Relaxed point defects in Ba2ZnCu2Te2O2 (Cmce)

Each is one defect in a periodic cell, named by the atoms that it adds and removes. Nearby atoms may have rearranged, and its site needn't be the most stable one. Unless it was free, the lattice is the bulk crystal's, which may come from another functional.

One O vacancy (Ba16Cu16O15Te16Zn8, charge +2), relaxed in r2SCAN:
71
Lattice="10.1285 -3.0601 -6.1205 10.1285 3.0601 6.1205 0 -12.2406 0" pbc="T T T"
O 10.128 -7.857 -4.854
O 10.128 -11.057 -4.412
O 10.128 -4.712 -4.335
Ba 8.37 -9.148 -3.087
Ba 11.885 -9.147 -3.087
Te 6.6 -6.113 -3.085
Zn 10.128 -6.104 -3.091
Te 13.654 -6.112 -3.084
Te 6.507 -12.251 -3.024
Te 13.749 -12.25 -3.022
Zn 10.13 -12.061 -2.864
Ba 8.319 -3.131 -2.867
Ba 11.937 -3.13 -2.868
O 10.129 -1.388 -1.898
O 10.128 -7.454 -1.817
Cu 5.027 -7.585 -1.604
Cu 15.228 -7.584 -1.607
Cu 5.073 -4.615 -1.591
Cu 15.181 -4.615 -1.59
Cu 4.932 -10.822 -1.478
Cu 15.325 -10.823 -1.473
O 10.128 -10.6 -1.393
Cu 4.977 -1.4 -1.36
Cu 15.279 -1.4 -1.361
O 10.128 -4.44 -1.248
Te 6.493 -9.219 -0.063
Te 13.763 -9.217 -0.063
Te 3.224 -12.175 0.031
Te 17.032 -12.177 0.032
Zn 10.128 -9.401 0.041
Ba 8.381 -6.225 0.008
Ba 11.874 -6.224 0.008
Te 3.548 -6.072 -0.003
Te 16.708 -6.072 -0.004
Ba 1.762 -3.034 0.013
Ba 18.494 -3.035 0.013
Ba 8.349 -0.108 0.018
Ba 11.907 -0.107 0.019
Ba 1.864 -8.981 0.054
Ba 18.393 -8.983 0.054
Te 6.448 -3.071 0.067
Te 13.806 -3.071 0.066
Zn 10.128 -3.297 0.208
O 10.128 -7.995 1.257
O 10.128 -1.803 1.297
Cu 4.985 -10.796 1.421
Cu 15.269 -10.798 1.416
Cu 5.094 -7.588 1.535
Cu 15.164 -7.587 1.538
Cu 4.953 -1.365 1.482
Cu 15.301 -1.365 1.483
O 10.128 -10.971 1.632
Cu 5.062 -4.716 1.675
Cu 15.192 -4.716 1.673
O 10.128 -4.838 1.763
Ba 8.307 -9.191 2.905
Ba 11.949 -9.191 2.904
Ba 8.317 -3.003 3.03
Ba 11.939 -3.003 3.031
Te 6.675 -6.146 3.105
Te 13.58 -6.145 3.106
Te 6.538 0.056 3.059
Zn 10.129 0.101 3.136
Te 13.718 0.056 3.058
Zn 10.128 -5.935 3.316
O 10.128 -1.355 4.371
O 10.128 -7.413 4.609
O 10.127 1.614 4.596
O 10.128 -4.388 4.757
Zn 10.129 -9.077 5.666
Zn 10.128 -2.878 5.907

One O vacancy (Ba16Cu16O15Te16Zn8, charge +1, atomic moments summing to 0.6 μB), relaxed in r2SCAN:
71
Lattice="10.1285 -3.0601 -6.1205 10.1285 3.0601 6.1205 0 -12.2406 0" pbc="T T T"
O 10.128 -7.881 -4.843
O 10.128 -11.052 -4.411
O 10.128 -4.8 -4.302
Te 6.559 -12.253 -3.057
Te 13.696 -12.251 -3.056
Ba 8.371 -9.169 -3.091
Ba 11.885 -9.169 -3.091
Te 6.589 -6.116 -3.075
Te 13.667 -6.115 -3.076
Zn 10.128 -6.142 -3.031
Zn 10.128 -12.084 -2.88
Ba 8.346 -3.129 -2.941
Ba 11.91 -3.129 -2.942
O 10.128 -1.389 -1.876
O 10.128 -7.502 -1.779
Cu 5.046 -7.586 -1.561
Cu 15.212 -7.585 -1.565
Cu 5.044 -4.619 -1.587
Cu 15.21 -4.62 -1.584
Cu 5.016 -10.817 -1.485
Cu 15.24 -10.817 -1.481
O 10.128 -10.606 -1.374
Cu 5.033 -1.411 -1.401
Cu 15.224 -1.41 -1.402
O 10.128 -4.461 -1.278
Te 3.365 -12.196 0.024
Te 16.892 -12.197 0.024
Zn 10.128 -9.369 0.037
Te 6.545 -9.212 -0.042
Te 13.711 -9.209 -0.043
Ba 1.828 -9.046 0.017
Ba 18.428 -9.046 0.016
Ba 8.375 -6.217 0.012
Ba 11.881 -6.216 0.012
Te 3.52 -6.082 -0.008
Te 16.735 -6.083 -0.007
Te 6.501 -3.095 0.034
Te 13.755 -3.094 0.034
Ba 1.755 -3.011 0.043
Ba 18.5 -3.012 0.043
Ba 8.361 -0.102 0.028
Ba 11.894 -0.102 0.028
Zn 10.128 -3.287 0.158
O 10.128 -7.965 1.256
O 10.128 -1.814 1.277
Cu 5.038 -10.779 1.454
Cu 15.217 -10.779 1.451
Cu 5.084 -7.607 1.513
Cu 15.171 -7.607 1.517
Cu 5.034 -1.4 1.487
Cu 15.221 -1.401 1.489
Cu 5.049 -4.698 1.624
Cu 15.208 -4.697 1.622
O 10.128 -10.954 1.667
O 10.128 -4.815 1.73
Ba 8.342 -9.151 2.971
Ba 11.914 -9.15 2.971
Ba 8.328 -2.994 3.018
Ba 11.927 -2.993 3.018
Te 6.626 -6.131 3.097
Te 13.629 -6.128 3.098
Te 6.574 0.055 3.077
Te 13.681 0.057 3.076
Zn 10.128 -5.938 3.243
Zn 10.128 0.172 3.206
O 10.128 -1.325 4.387
O 10.128 -7.408 4.457
O 10.128 -4.373 4.737
O 10.128 1.7 4.667
Zn 10.128 -9.001 5.864
Zn 10.128 -2.887 5.91

One Te vacancy (Ba16Cu16O16Te15Zn8, charge +2), loosely relaxed in r2SCAN:
71
Lattice="10.1285 -3.0601 -6.1205 10.1285 3.0601 6.1205 0 -12.2406 0" pbc="T T T"
O 10.228 -14.013 -4.817
O 10.133 -7.849 -4.821
O 10.102 -10.923 -4.377
O 10.137 -4.815 -4.359
Te 6.536 -12.244 -3.059
Ba 8.4 -9.16 -3.093
Ba 11.891 -9.181 -3.078
Zn 10.12 -6.169 -3.094
Te 6.61 -6.11 -3.088
Te 13.497 -6.099 -3.075
Ba 8.43 -3.068 -3.06
Te 13.531 -12.243 -3.042
Zn 10.101 -12.147 -2.973
Ba 11.839 -3.045 -2.984
Cu 5.352 -10.285 -1.961
Cu 5.366 -1.97 -1.96
Cu 5.03 -7.626 -1.657
O 10.108 -7.454 -1.749
O 10.095 -1.294 -1.739
Cu 15.202 -10.792 -1.562
Cu 15.19 -7.54 -1.634
Cu 5.045 -4.589 -1.634
Cu 15.15 -4.669 -1.54
Cu 15.174 -1.435 -1.508
O 10.107 -10.513 -1.36
O 10.125 -4.336 -1.273
Zn 10.124 -9.153 -0.094
Ba 8.328 -12.235 -0.002
Ba 11.847 -12.235 -0.005
Te 16.776 -12.238 0
Zn 20.206 -12.217 -0.012
Ba 1.702 -9.153 0.028
Te 6.529 -9.17 -0.011
Te 13.72 -9.168 -0.047
Ba 18.485 -9.182 0.02
Te 3.579 -6.115 -0.002
Ba 8.362 -6.12 0.001
Ba 11.851 -6.118 0.001
Te 16.709 -6.119 -0.002
Ba 1.704 -3.073 -0.025
Te 6.53 -3.07 0.015
Te 13.723 -3.063 0.044
Ba 18.492 -3.045 -0.019
Zn 10.123 -3.075 0.086
O 10.125 -7.904 1.278
O 10.107 -1.724 1.362
Cu 15.172 -10.802 1.504
Cu 15.15 -7.565 1.538
Cu 5.043 -7.649 1.628
Cu 15.186 -4.699 1.631
Cu 15.21 -1.445 1.567
O 10.1 -10.951 1.743
Cu 5.03 -4.611 1.66
O 10.109 -4.791 1.754
Cu 5.366 -10.271 1.959
Cu 5.35 -1.954 1.955
Ba 11.841 -9.198 2.978
Zn 10.114 -0.113 2.96
Te 13.534 0.001 3.037
Ba 8.432 -9.18 3.05
Te 6.61 -6.131 3.086
Zn 10.121 -6.081 3.095
Te 13.494 -6.138 3.073
Ba 8.402 -3.087 3.093
Ba 11.892 -3.064 3.078
Te 6.534 0.004 3.054
O 10.136 -7.431 4.371
O 10.107 -1.318 4.381
O 10.132 -4.389 4.824
O 10.241 1.789 4.827
Zn 10.125 -3.055 6.117

One Te vacancy (Ba16Cu16O16Te15Zn8, charge -2), relaxed in r2SCAN:
71
Lattice="10.1285 -3.0601 -6.1205 10.1285 3.0601 6.1205 0 -12.2406 0" pbc="T T T"
O 10.146 -7.847 -4.807
O 10.002 -13.86 -4.647
O 10.096 -4.839 -4.383
O 10.136 -10.898 -4.343
Zn 10.123 -12.426 -3.206
Te 13.653 -12.313 -3.126
Te 6.599 -6.177 -3.095
Zn 10.1 -6.184 -3.116
Te 13.664 -6.102 -3.091
Ba 8.377 -3.096 -3.125
Ba 11.917 -3.1 -3.146
Te 6.519 -12.253 -3.045
Ba 8.396 -9.237 -2.994
Ba 11.854 -9.233 -3.037
O 10.119 -7.427 -1.753
O 10.147 -1.353 -1.689
Cu 15.161 -10.76 -1.618
Cu 5.028 -4.674 -1.649
Cu 5.057 -7.604 -1.503
Cu 15.214 -7.536 -1.504
Cu 15.222 -4.662 -1.486
Cu 15.164 -1.499 -1.523
Cu 4.962 -10.733 -1.435
O 10.128 -4.385 -1.353
O 10.123 -10.474 -1.254
Cu 5.134 -0.849 -0.882
Zn 10.136 -2.941 -0.183
Te 6.508 -3.079 -0.077
Zn 0.64 -12.232 -0.003
Ba 11.896 -12.239 -0.001
Ba 1.778 -9.224 0
Ba 18.533 -9.216 0.025
Te 13.686 -9.15 -0.021
Te 3.487 -6.11 -0.001
Ba 8.384 -6.119 -0.004
Ba 11.834 -6.118 -0.002
Te 16.833 -6.122 -0.002
Te 13.684 -3.085 0.013
Ba 1.787 -2.996 0.001
Ba 18.528 -3.016 -0.022
Ba 8.398 -0.002 0.003
Te 16.669 0.002 0.003
Te 6.52 -9.166 0.08
Zn 10.135 -9.298 0.184
Cu 5.126 -11.382 0.894
O 10.122 -1.767 1.257
O 10.132 -7.853 1.354
Cu 4.959 -1.5 1.442
Cu 15.162 -10.731 1.52
Cu 15.221 -7.58 1.492
Cu 15.213 -4.702 1.485
Cu 5.053 -4.638 1.533
Cu 5.033 -7.561 1.627
Cu 15.162 -1.486 1.617
O 10.147 -10.889 1.692
O 10.121 -4.813 1.75
Ba 8.392 -3.008 2.985
Ba 11.859 -3.008 3.028
Te 6.522 0.009 3.05
Ba 8.382 -9.149 3.128
Ba 11.92 -9.138 3.142
Te 6.603 -6.07 3.095
Zn 10.103 -6.063 3.106
Te 13.671 -6.131 3.094
Te 13.645 0.075 3.112
Zn 10.126 0.181 3.209
O 10.098 -7.399 4.384
O 10.138 -1.35 4.353
O 10.008 1.615 4.647
O 10.146 -4.383 4.803
Zn 10.148 -3.035 6.099

One Te vacancy (Ba16Cu16O16Te15Zn8, charge +1, atomic moments summing to 0.3 μB), relaxed in r2SCAN:
71
Lattice="10.1285 -3.0601 -6.1205 10.1285 3.0601 6.1205 0 -12.2406 0" pbc="T T T"
O 10.182 -14.001 -4.813
O 10.146 -7.85 -4.812
O 10.124 -10.921 -4.371
O 10.144 -4.82 -4.363
Te 6.54 -12.243 -3.059
Ba 8.377 -9.168 -3.095
Ba 11.902 -9.183 -3.076
Zn 10.132 -6.187 -3.111
Te 6.601 -6.113 -3.09
Te 13.525 -6.123 -3.061
Ba 8.426 -3.066 -3.054
Zn 10.115 -12.157 -2.978
Te 13.57 -12.226 -3.02
Ba 11.87 -3.052 -3.048
Cu 5.292 -1.872 -1.87
Cu 5.245 -10.412 -1.844
O 10.104 -7.458 -1.75
O 10.102 -1.296 -1.734
Cu 5.035 -7.637 -1.646
Cu 15.173 -7.587 -1.591
Cu 15.159 -4.667 -1.552
Cu 5.055 -4.574 -1.626
Cu 15.186 -10.741 -1.499
Cu 15.183 -1.443 -1.507
O 10.102 -10.511 -1.355
O 10.121 -4.343 -1.277
Zn 10.129 -9.154 -0.079
Zn 0.031 -12.217 -0.017
Ba 8.309 -12.233 -0.001
Ba 11.847 -12.233 -0.003
Te 16.767 -12.238 -0.001
Ba 1.768 -9.199 0.033
Te 6.527 -9.174 -0.019
Te 13.683 -9.163 -0.005
Ba 18.514 -9.179 0.023
Zn 0.046 -6.111 -0.005
Te 3.566 -6.114 -0.001
Ba 8.359 -6.115 0.002
Ba 11.855 -6.114 0.003
Te 16.707 -6.117 -0.001
Te 6.528 -3.059 0.017
Te 13.683 -3.068 0.003
Ba 1.764 -3.026 -0.03
Ba 18.52 -3.05 -0.022
Zn 10.127 -3.056 0.054
O 10.121 -7.893 1.28
O 10.103 -1.725 1.356
Cu 15.179 -10.796 1.505
Cu 15.195 -1.496 1.505
Cu 5.05 -7.663 1.621
Cu 15.162 -7.568 1.553
Cu 5.038 -4.598 1.649
Cu 15.168 -4.65 1.588
O 10.105 -10.95 1.741
O 10.105 -4.789 1.759
Cu 5.243 -1.83 1.846
Cu 5.292 -10.37 1.865
Ba 8.425 -9.183 3.046
Ba 11.87 -9.193 3.038
Zn 10.124 -0.102 2.97
Te 13.567 -0.017 3.017
Te 6.6 -6.132 3.089
Zn 10.131 -6.068 3.111
Te 13.525 -6.119 3.063
Ba 8.379 -3.08 3.092
Ba 11.903 -3.066 3.073
Te 6.539 0.002 3.058
O 10.144 -7.429 4.376
O 10.128 -1.324 4.378
O 10.146 -4.388 4.819
O 10.18 1.77 4.816

One Te vacancy (Ba16Cu16O16Te15Zn8, charge -1, atomic moments summing to 0.5 μB), relaxed in r2SCAN:
71
Lattice="10.1285 -3.0601 -6.1205 10.1285 3.0601 6.1205 0 -12.2406 0" pbc="T T T"
O 10.154 -7.852 -4.808
O 10.077 -13.947 -4.732
O 10.131 -4.816 -4.416
O 10.142 -10.952 -4.346
Zn 10.17 -12.436 -3.197
Te 13.653 -12.319 -3.121
Te 6.609 -6.169 -3.106
Zn 10.123 -6.178 -3.142
Te 13.666 -6.113 -3.084
Ba 8.361 -3.103 -3.09
Ba 11.937 -3.117 -3.135
Te 6.505 -12.261 -3.031
Ba 8.397 -9.238 -2.989
Ba 11.863 -9.233 -3.03
O 10.12 -7.418 -1.769
Cu 5.026 -4.676 -1.656
O 10.147 -1.377 -1.73
Cu 15.166 -10.772 -1.603
Cu 5.056 -7.587 -1.529
Cu 15.218 -7.543 -1.502
Cu 15.221 -4.66 -1.491
Cu 15.18 -1.476 -1.507
Cu 4.918 -10.744 -1.446
O 10.132 -4.383 -1.356
O 10.126 -10.48 -1.238
Cu 5.08 -0.859 -0.884
Zn 10.146 -2.95 -0.177
Te 6.476 -3.069 -0.068
Zn 0.288 -12.233 -0.005
Ba 11.906 -12.237 -0.004
Te 16.715 -12.237 0.004
Ba 1.81 -9.211 -0.009
Te 13.695 -9.159 -0.022
Ba 18.52 -9.181 0.029
Te 3.488 -6.112 -0.001
Ba 8.382 -6.12 -0.002
Ba 11.841 -6.119 -0.002
Te 16.83 -6.12 -0.002
Te 13.694 -3.075 0.013
Ba 1.818 -3.007 0.01
Ba 18.517 -3.045 -0.023
Ba 8.397 -0.001 0.001
Te 6.486 -9.172 0.068
Zn 10.145 -9.289 0.179
Cu 5.08 -11.37 0.892
O 10.127 -1.761 1.244
O 10.134 -7.856 1.359
Cu 15.177 -10.748 1.506
Cu 15.221 -7.582 1.493
Cu 15.215 -4.694 1.484
Cu 4.919 -1.487 1.451
Cu 5.032 -7.557 1.638
Cu 5.06 -4.657 1.551
Cu 15.167 -1.474 1.606
O 10.146 -10.868 1.737
O 10.121 -4.824 1.766
Ba 8.389 -3.013 2.98
Ba 11.872 -3.016 3.021
Te 6.51 0.019 3.037
Ba 8.362 -9.141 3.093
Ba 11.94 -9.12 3.132
Te 6.615 -6.08 3.108
Zn 10.12 -6.076 3.126
Te 13.667 -6.122 3.083
Te 13.645 0.08 3.109
Zn 10.17 0.187 3.205
O 10.13 -7.422 4.418
O 10.144 -1.301 4.36
O 10.082 1.705 4.732
O 10.153 -4.376 4.804
Zn 10.162 -3.028 6.093

One Ba vacancy (Ba15Cu16O16Te16Zn8, charge -2), relaxed in r2SCAN:
71
Lattice="10.1285 -3.0601 -6.1205 10.1285 3.0601 6.1205 0 -12.2406 0" pbc="T T T"
O 10.13 -7.833 -4.864
O 10.119 -13.992 -4.839
O 10.123 -4.753 -4.421
O 10.074 -10.937 -4.283
Ba 8.389 -9.123 -3.053
Ba 11.874 -9.114 -3.067
Te 13.722 -6.105 -3.051
Ba 8.356 -3.001 -3.125
Ba 11.886 -3.005 -3.112
Te 6.658 -12.227 -2.956
Te 13.718 -12.205 -3.016
Te 6.579 -6.125 -3.017
Zn 10.083 -5.975 -3.044
Zn 9.952 -12.02 -2.722
O 10.121 -7.33 -1.809
O 10.225 -1.39 -1.762
Cu 15.257 -1.696 -1.617
Cu 5.097 -10.628 -1.505
Cu 15.197 -7.761 -1.47
Cu 15.263 -4.443 -1.523
Cu 5.088 -1.588 -1.492
Cu 15.176 -10.573 -1.432
O 10.237 -10.445 -1.391
Cu 5.123 -7.831 -1.381
Cu 5.147 -4.432 -1.416
O 10.065 -4.31 -1.326
Zn 9.937 -2.74 -0.223
Ba 1.724 -3.053 -0.068
Ba 18.499 -3.052 -0.056
Te 3.584 -12.221 0.007
Te 6.776 -9.326 0.017
Te 13.56 -9.161 0.036
Te 3.613 -6.116 -0.005
Ba 8.363 -6.135 -0.008
Ba 11.808 -6.103 -0.016
Te 16.698 -6.129 -0.001
Te 13.601 -3.052 -0.045
Te 6.792 -2.958 -0.022
Ba 11.734 -0.002 0.011
Te 16.655 -0.013 -0.004
Ba 1.709 -9.16 0.075
Ba 18.517 -9.178 0.061
Zn 9.947 -9.507 0.236
O 10.061 -7.934 1.34
Cu 5.137 -7.822 1.384
Cu 5.132 -4.436 1.39
O 10.233 -1.807 1.41
Cu 5.096 -1.63 1.44
Cu 15.24 -10.548 1.529
Cu 15.241 -7.803 1.531
Cu 15.196 -4.491 1.457
Cu 15.179 -1.658 1.503
Cu 5.101 -10.652 1.585
O 10.22 -10.866 1.78
O 10.12 -4.927 1.799
Zn 9.939 -0.248 2.739
Te 6.69 -0.065 2.935
Zn 10.091 -6.321 2.993
Te 6.568 -6.154 3.019
Te 13.705 -6.133 3.04
Ba 8.385 -3.169 3.044
Te 13.722 -0.016 3.03
Ba 8.348 -9.267 3.123
Ba 11.894 -9.243 3.121
Ba 11.888 -3.134 3.05
O 10.072 -1.336 4.319
O 10.124 -7.495 4.419
O 10.119 1.742 4.84
O 10.136 -4.389 4.863
Zn 10.119 -9.173 6.109
Zn 10.088 -3.001 6.064

One Cu vacancy (Ba16Cu15O16Te16Zn8, charge -1), loosely relaxed in r2SCAN:
71
Lattice="10.1285 -3.0601 -6.1205 10.1285 3.0601 6.1205 0 -12.2406 0" pbc="T T T"
O 10.156 -13.997 -4.812
O 10.126 -7.862 -4.805
O 10.149 -10.928 -4.373
O 10.147 -4.8 -4.378
Te 6.61 -12.269 -3.069
Te 13.681 -12.257 -3.057
Zn 10.173 -12.236 -3.054
Ba 8.367 -9.172 -3.06
Te 6.597 -6.098 -3.087
Zn 10.138 -6.127 -3.079
Te 13.652 -6.138 -3.052
Ba 8.393 -3.051 -3.068
Ba 11.94 -3.051 -3.071
Ba 11.887 -9.186 -3.045
O 10.137 -1.319 -1.75
O 10.124 -7.426 -1.75
Cu 5.079 -10.722 -1.531
Cu 15.161 -10.679 -1.533
Cu 15.195 -7.66 -1.519
Cu 5.089 -7.618 -1.527
Cu 5.07 -4.593 -1.531
Cu 15.211 -4.592 -1.549
Cu 5.035 -1.528 -1.541
Cu 15.205 -1.527 -1.522
O 10.114 -10.494 -1.311
O 10.133 -4.371 -1.319
Ba 11.872 -12.24 -0.007
Te 16.732 -12.221 -0.001
Ba 1.801 -9.2 0.014
Te 6.579 -9.168 0.009
Zn 10.078 -9.181 0.002
Te 13.661 -9.169 0.029
Ba 18.532 -9.185 0.011
Zn 0.015 -6.12 0.01
Te 3.53 -6.109 0
Ba 8.352 -6.126 -0.011
Ba 11.872 -6.121 0.004
Te 16.716 -6.13 0.017
Ba 1.763 -3.051 -0.017
Te 6.593 -3.068 -0.017
Zn 10.119 -3.057 -0.008
Te 13.655 -3.076 -0.01
Ba 18.494 -3.072 -0.013
Zn 0.03 -0.006 -0.011
Te 3.548 -0.007 0.006
Ba 8.336 0.005 0.008
O 10.113 -7.865 1.314
O 10.109 -1.751 1.311
Cu 15.203 -10.722 1.537
Cu 5.065 -7.658 1.533
Cu 5.06 -4.588 1.524
Cu 15.189 -4.597 1.536
Cu 5.069 -1.538 1.547
Cu 15.186 -1.528 1.477
Cu 15.189 -7.657 1.574
O 10.105 -10.927 1.746
O 10.128 -4.811 1.749
Ba 8.329 -9.188 3.044
Te 13.67 -0.014 3.044
Ba 11.874 -9.193 3.078
Te 6.597 -6.106 3.06
Zn 10.125 -6.127 3.06
Te 13.656 -6.112 3.066
Ba 8.357 -3.05 3.069
Ba 11.871 -3.06 3.057
Te 6.579 0.007 3.059
Zn 10.077 -0.004 3.059
O 10.132 -7.438 4.376
O 10.141 -1.319 4.373
O 10.135 -4.373 4.817
O 10.099 1.738 4.797

One Zn vacancy (Ba16Cu16O16Te16Zn7, charge -2), loosely relaxed in r2SCAN:
71
Lattice="10.1285 -3.0601 -6.1205 10.1285 3.0601 6.1205 0 -12.2406 0" pbc="T T T"
O 10.131 -7.824 -4.826
O 10.131 -13.726 -4.541
O 10.13 -4.843 -4.36
O 10.131 -10.804 -4.339
Zn 10.129 -12.333 -3.153
Ba 8.424 -3.064 -3.21
Ba 11.838 -3.064 -3.21
Te 6.609 -12.214 -3.064
Te 13.653 -12.212 -3.064
Te 6.574 -6.147 -3.058
Zn 10.129 -6.136 -3.069
Te 13.689 -6.147 -3.06
Ba 8.416 -9.176 -3.022
Ba 11.845 -9.176 -3.022
O 10.13 -7.405 -1.744
Cu 5.094 -1.566 -1.61
Cu 15.167 -1.567 -1.612
O 10.131 -1.311 -1.635
Cu 5.121 -10.606 -1.532
Cu 15.142 -10.605 -1.533
Cu 5.046 -4.625 -1.514
Cu 15.217 -4.625 -1.517
Cu 5.054 -7.665 -1.442
Cu 15.209 -7.666 -1.442
O 10.13 -4.368 -1.359
O 10.131 -10.461 -1.288
Zn 10.13 -2.914 -0.192
Te 6.632 -3.08 -0.068
Te 13.631 -3.08 -0.068
Te 16.591 -12.24 -0.001
Ba 1.699 -9.269 0.013
Ba 18.564 -9.268 0.013
Zn 0.002 -6.121 0.002
Te 3.476 -6.119 0
Ba 8.415 -6.119 0
Ba 11.846 -6.118 0
Te 16.79 -6.118 0
Ba 1.706 -2.974 -0.015
Ba 18.555 -2.976 -0.015
Te 3.67 0 0.001
Ba 8.389 -0.002 0.001
Ba 11.874 -0.003 0.001
Te 6.63 -9.159 0.069
Te 13.632 -9.161 0.069
Zn 10.13 -9.326 0.192
O 10.131 -1.78 1.288
O 10.131 -7.872 1.358
Cu 5.054 -4.572 1.441
Cu 15.21 -4.573 1.443
Cu 5.044 -7.615 1.515
Cu 15.218 -7.614 1.515
Cu 5.123 -1.634 1.532
Cu 15.141 -1.634 1.532
O 10.131 -10.928 1.634
Cu 5.094 -10.673 1.611
Cu 15.167 -10.674 1.613
O 10.13 -4.833 1.744
Ba 8.413 -3.059 3.022
Ba 11.849 -3.06 3.022
Te 6.572 -6.092 3.057
Zn 10.129 -6.102 3.07
Te 13.69 -6.092 3.059
Te 6.611 -0.027 3.065
Te 13.651 -0.028 3.066
Ba 8.424 -9.174 3.212
Ba 11.838 -9.175 3.214
Zn 10.129 0.094 3.152
O 10.131 -1.433 4.338
O 10.13 -7.397 4.357
O 10.13 1.485 4.542
O 10.131 -4.412 4.825

One interstitial O atom (Ba16Cu16O17Te16Zn8, charge -2), relaxed in r2SCAN:
73
Lattice="10.1285 -3.0601 -6.1205 10.1285 3.0601 6.1205 0 -12.2406 0" pbc="T T T"
Zn 9.993 -3.193 -6.015
O 10.094 -14.036 -4.804
O 10.447 -7.777 -4.732
O 10.265 -10.927 -4.404
O 10.063 -4.805 -4.368
Ba 8.261 -9.193 -3.49
Zn 10.296 -6.323 -3.262
Te 13.501 -6.091 -3.175
Ba 11.95 -9.233 -3.094
Te 6.624 -12.316 -3.035
Te 13.781 -12.277 -3.01
Te 6.602 -6.073 -2.988
Ba 8.401 -3.085 -2.958
Ba 11.793 -3.025 -3.019
Zn 10.119 -12.067 -2.938
Cu 14.953 -7.875 -1.803
O 10.199 -7.474 -1.754
Cu 14.94 -4.315 -1.794
O 10.102 -1.247 -1.753
Cu 5.085 -10.716 -1.589
Cu 5.043 -7.693 -1.584
Cu 15.249 -10.695 -1.388
O 10.108 -10.539 -1.436
Cu 5.146 -1.699 -1.362
Cu 15.254 -1.587 -1.385
Cu 5.115 -4.415 -1.34
O 10.148 -4.31 -1.2
Zn 10.108 -9.039 -0.305
Te 6.722 -9.192 -0.161
Ba 1.757 -3.02 -0.12
Te 13.541 -9.284 0
Ba 18.512 -9.01 -0.001
O 18.555 -6.209 0.02
Te 3.597 -6.144 0.01
Ba 8.499 -6.131 0.012
Ba 12.032 -6.126 0.002
Te 15.69 -6.105 0.004
Ba 18.488 -3.346 -0.002
Te 13.521 -2.965 0.015
Te 3.617 -0.028 0.006
Ba 8.367 -0.007 0.006
Ba 11.824 0.002 0.012
Te 16.849 -0.033 0.022
Ba 1.757 -9.317 0.097
Zn 0.185 -6.217 0.069
Te 6.723 -3.078 0.207
Zn 10.114 -3.211 0.312
O 10.156 -7.938 1.2
Cu 15.268 -10.664 1.39
Cu 5.126 -10.581 1.383
Cu 5.123 -7.848 1.388
O 10.114 -1.699 1.423
Cu 15.247 -1.62 1.424
Cu 5.03 -4.591 1.603
Cu 5.085 -1.538 1.62
O 10.095 -10.99 1.759
Cu 14.964 -7.924 1.792
O 10.195 -4.761 1.758
Cu 14.953 -4.347 1.818
Zn 10.078 -0.172 2.941
Ba 8.417 -9.161 3.016
Te 6.584 -6.194 3.031
Te 13.8 0.016 3.022
Te 6.622 0.06 3.05
Ba 11.786 -9.227 3.052
Ba 11.932 -3.012 3.125
Te 13.519 -6.166 3.178
Zn 10.307 -5.933 3.242
Ba 8.28 -3.092 3.524
O 10.077 -7.44 4.329
O 10.209 -1.329 4.387
O 10.493 -4.508 4.74
O 10.095 1.722 4.828

One interstitial O atom (Ba16Cu16O17Te16Zn8, charge -1, atomic moments summing to 0.8 μB), relaxed in r2SCAN:
73
Lattice="10.1285 -3.0601 -6.1205 10.1285 3.0601 6.1205 0 -12.2406 0" pbc="T T T"
Zn 10.198 -9.262 -6.058
Zn 10.016 -3.187 -6.018
O 10.101 -14.029 -4.808
O 10.385 -7.807 -4.746
O 10.222 -10.916 -4.417
O 10.092 -4.811 -4.369
Ba 8.307 -9.185 -3.353
Zn 10.25 -6.32 -3.251
Ba 11.963 -9.232 -3.111
Te 13.535 -6.104 -3.128
Te 6.619 -12.308 -3.03
Te 13.766 -12.277 -3.004
Zn 10.125 -12.079 -2.956
Te 6.619 -6.078 -3.016
Ba 8.408 -3.077 -2.967
Ba 11.806 -3.03 -3.016
Cu 15.003 -7.845 -1.757
O 10.156 -7.49 -1.766
O 10.119 -1.249 -1.755
Cu 15.007 -4.373 -1.746
Cu 5.076 -10.711 -1.574
Cu 5.074 -7.699 -1.59
Cu 15.241 -10.694 -1.393
O 10.112 -10.534 -1.438
Cu 5.121 -4.43 -1.399
Cu 5.12 -1.676 -1.396
Cu 15.244 -1.592 -1.387
O 10.138 -4.327 -1.194
Zn 10.094 -9.058 -0.279
Te 6.704 -9.198 -0.132
Ba 1.776 -3.039 -0.096
Te 13.56 -9.245 -0.004
Ba 18.51 -9.071 0.009
O 18.382 -6.161 0.014
Te 3.626 -6.143 0.005
Ba 8.431 -6.13 0.011
Ba 11.929 -6.133 0.004
Te 15.945 -6.128 0.011
Ba 18.501 -3.272 -0.016
Te 13.557 -3.024 0.022
Te 3.6 -0.025 0.008
Ba 8.383 -0.011 0.01
Ba 11.847 -0.01 0.008
Te 16.831 -0.032 0.02
Ba 1.762 -9.29 0.077
Te 6.695 -3.069 0.172
Zn 10.103 -3.202 0.293
O 10.14 -7.924 1.196
Cu 15.261 -10.664 1.394
Cu 5.105 -10.6 1.405
Cu 5.12 -7.833 1.422
O 10.121 -1.712 1.43
Cu 15.236 -1.612 1.427
Cu 5.048 -4.581 1.61
Cu 5.078 -1.544 1.614
O 10.12 -10.992 1.76
Cu 15.005 -7.898 1.757
O 10.156 -4.751 1.768
Cu 15.012 -4.394 1.781
Ba 8.426 -9.17 3.023
Te 6.598 -6.186 3.047
Zn 10.121 -0.158 2.962
Te 13.778 0.012 3.011
Te 6.616 0.052 3.048
Ba 11.795 -9.217 3.057
Te 13.554 -6.155 3.137
Ba 11.951 -3.022 3.136
Zn 10.247 -5.934 3.234
Ba 8.324 -3.08 3.392
O 10.094 -7.428 4.336
O 10.207 -1.339 4.397
O 10.396 -4.471 4.76
O 10.106 1.72 4.831
